Relaxed surfaces of Ga3Pt5 (Cmmm)

Miller indices refer to the conventional cell with roughly a = 8.1 Å, b = 7.5 Å, c = 4.0 Å. A slab's termination, or an adsorbate's site, needn't be the most stable one. Unless it was free, the lattice is the bulk crystal's, which may come from another functional.

A (221) slab with O added as an adsorbate (12 Ga, 1 O and 20 Pt atoms), relaxed in RPBE with the first 16 atoms held:
33
Lattice="5.5696 0 0 0.3724 9.7952 0 0 0 21.486" pbc="T T F"
Ga 5.623 3.219 5.854
Ga 1.931 5.893 5.877
Pt 1.058 0.881 6.046
Pt 2.854 3.345 6.041
Ga 3.979 0.737 6.079
Pt 4.613 5.534 6.196
Pt 0.388 8.066 6.201
Pt 3.172 8.268 6.15
Pt 1.138 4.216 8.148
Ga 1.749 9.163 8.182
Pt 2.695 1.711 8.283
Ga 5.66 6.584 8.268
Pt 2.938 6.497 8.361
Pt 5.449 1.686 8.512
Ga 3.925 4.026 8.466
Pt 4.443 8.916 8.69
Pt 1.111 7.653 10.306
Ga 1.271 2.78 10.514
Pt 5.293 5.13 10.539
Pt 2.274 0.282 10.598
Ga 5.125 0.192 10.706
Pt 2.465 5.038 10.688
Pt 4.076 2.557 10.842
Ga 3.755 7.489 10.777
Pt 0.611 1.329 12.704
Pt 3.92 6.045 12.843
Pt 5.112 8.585 12.806
Pt 2.297 8.423 12.873
Pt 2.577 3.349 12.971
Ga 5.071 3.656 13.143
Ga 1.064 6.198 13.087
Ga 3.277 0.877 13.159
O 1.005 4.473 14.015

A (221) slab with O added as an adsorbate (12 Ga, 1 O and 20 Pt atoms), relaxed in RPBE with the first 16 atoms held:
33
Lattice="5.5696 0 0 0.3724 9.7952 0 0 0 21.486" pbc="T T F"
Ga 5.623 3.219 5.854
Ga 1.931 5.893 5.877
Pt 1.058 0.881 6.046
Pt 2.854 3.345 6.041
Ga 3.979 0.737 6.079
Pt 4.613 5.534 6.196
Pt 0.388 8.066 6.201
Pt 3.172 8.268 6.15
Pt 1.138 4.216 8.148
Ga 1.749 9.163 8.182
Pt 2.695 1.711 8.283
Ga 5.66 6.584 8.268
Pt 2.938 6.497 8.361
Pt 5.449 1.686 8.512
Ga 3.925 4.026 8.466
Pt 4.443 8.916 8.69
Pt 1.128 7.725 10.288
Ga 1.247 2.759 10.54
Pt 5.177 5.265 10.481
Ga 5.085 0.212 10.742
Pt 2.301 0.37 10.65
Pt 2.339 5.039 10.723
Pt 4.176 2.658 10.777
Ga 3.727 7.423 10.799
Pt 2.345 8.41 12.849
Pt 5.118 8.371 12.761
Pt 0.54 1.116 12.881
Pt 2.517 3.132 12.903
Ga 1.177 6.119 12.921
Pt 3.704 5.868 12.98
Ga 3.352 0.76 13.26
Ga 5.104 3.373 13.268
O 5.55 5.082 13.987

A (221) slab with CO added as an adsorbate (1 C, 12 Ga, 1 O and 20 Pt atoms), relaxed in RPBE with the first 16 atoms held:
34
Lattice="5.5696 0 0 0.3724 9.7952 0 0 0 21.486" pbc="T T F"
Ga 5.623 3.219 5.854
Ga 1.931 5.893 5.877
Pt 1.058 0.881 6.046
Pt 2.854 3.345 6.041
Ga 3.979 0.737 6.079
Pt 4.613 5.534 6.196
Pt 0.388 8.066 6.201
Pt 3.172 8.268 6.15
Pt 1.138 4.216 8.148
Ga 1.749 9.163 8.182
Pt 2.695 1.711 8.283
Ga 5.66 6.584 8.268
Pt 2.938 6.497 8.361
Pt 5.449 1.686 8.512
Ga 3.925 4.026 8.466
Pt 4.443 8.916 8.69
Pt 1.152 7.717 10.274
Ga 1.262 2.789 10.466
Pt 5.339 5.18 10.606
Ga 5.106 0.214 10.724
Pt 2.278 0.36 10.651
Pt 2.559 5.083 10.744
Pt 4.123 2.616 10.811
Ga 3.798 7.412 10.787
Ga 1.169 6.1 12.73
Pt 5.202 8.338 12.741
Pt 2.259 3.23 12.842
Pt 2.439 8.344 12.829
Pt 0.494 1.03 12.912
Ga 3.327 0.853 13.143
Ga 5.213 3.408 13.125
Pt 4.036 5.679 13.193
C 4.012 5.905 15.055
O 4.013 6.042 16.203

A (221) slab with CO added as an adsorbate (1 C, 12 Ga, 1 O and 20 Pt atoms), relaxed in RPBE with the first 16 atoms held:
34
Lattice="5.5696 0 0 0.3724 9.7952 0 0 0 21.486" pbc="T T F"
Ga 5.623 3.219 5.854
Ga 1.931 5.893 5.877
Pt 1.058 0.881 6.046
Pt 2.854 3.345 6.041
Ga 3.979 0.737 6.079
Pt 4.613 5.534 6.196
Pt 0.388 8.066 6.201
Pt 3.172 8.268 6.15
Pt 1.138 4.216 8.148
Ga 1.749 9.163 8.182
Pt 2.695 1.711 8.283
Ga 5.66 6.584 8.268
Pt 2.938 6.497 8.361
Pt 5.449 1.686 8.512
Ga 3.925 4.026 8.466
Pt 4.443 8.916 8.69
Pt 1.159 7.691 10.316
Ga 1.272 2.76 10.536
Pt 5.276 5.183 10.493
Ga 5.141 0.235 10.693
Pt 2.321 0.272 10.662
Pt 2.483 5.069 10.686
Pt 4.096 2.61 10.843
Ga 3.801 7.441 10.796
Ga 1.051 6.058 12.714
Pt 5.231 8.534 12.748
Pt 0.592 1.254 12.796
Pt 2.314 3.458 12.944
Pt 2.441 8.283 13.009
Ga 3.286 0.979 13.075
Pt 4.024 5.887 13.051
Ga 5.131 3.557 13.262
C 3.406 7.162 14.506
O 3.442 7.303 15.677

A (221) slab (12 Ga and 20 Pt atoms), relaxed in RPBE with the first 16 atoms held:
32
Lattice="5.5696 0 0 0.3724 9.7952 0 0 0 21.486" pbc="T T F"
Ga 5.623 3.219 5.854
Ga 1.931 5.893 5.877
Pt 1.058 0.881 6.046
Pt 2.854 3.345 6.041
Ga 3.979 0.737 6.079
Pt 4.613 5.534 6.196
Pt 0.388 8.066 6.201
Pt 3.172 8.268 6.15
Pt 1.138 4.216 8.148
Ga 1.749 9.163 8.182
Pt 2.695 1.711 8.283
Ga 5.66 6.584 8.268
Pt 2.938 6.497 8.361
Pt 5.449 1.686 8.512
Ga 3.925 4.026 8.466
Pt 4.443 8.916 8.69
Pt 1.123 7.69 10.298
Ga 1.272 2.783 10.524
Pt 5.322 5.125 10.48
Pt 2.257 0.313 10.623
Ga 5.105 0.225 10.72
Pt 2.508 5.099 10.699
Pt 4.059 2.597 10.834
Ga 3.817 7.446 10.804
Pt 0.579 1.269 12.797
Pt 2.401 8.336 12.839
Pt 5.182 8.536 12.789
Pt 2.335 3.462 12.94
Pt 4.134 5.931 12.94
Ga 1.212 6.078 12.903
Ga 3.264 0.917 13.109
Ga 5.142 3.591 13.13
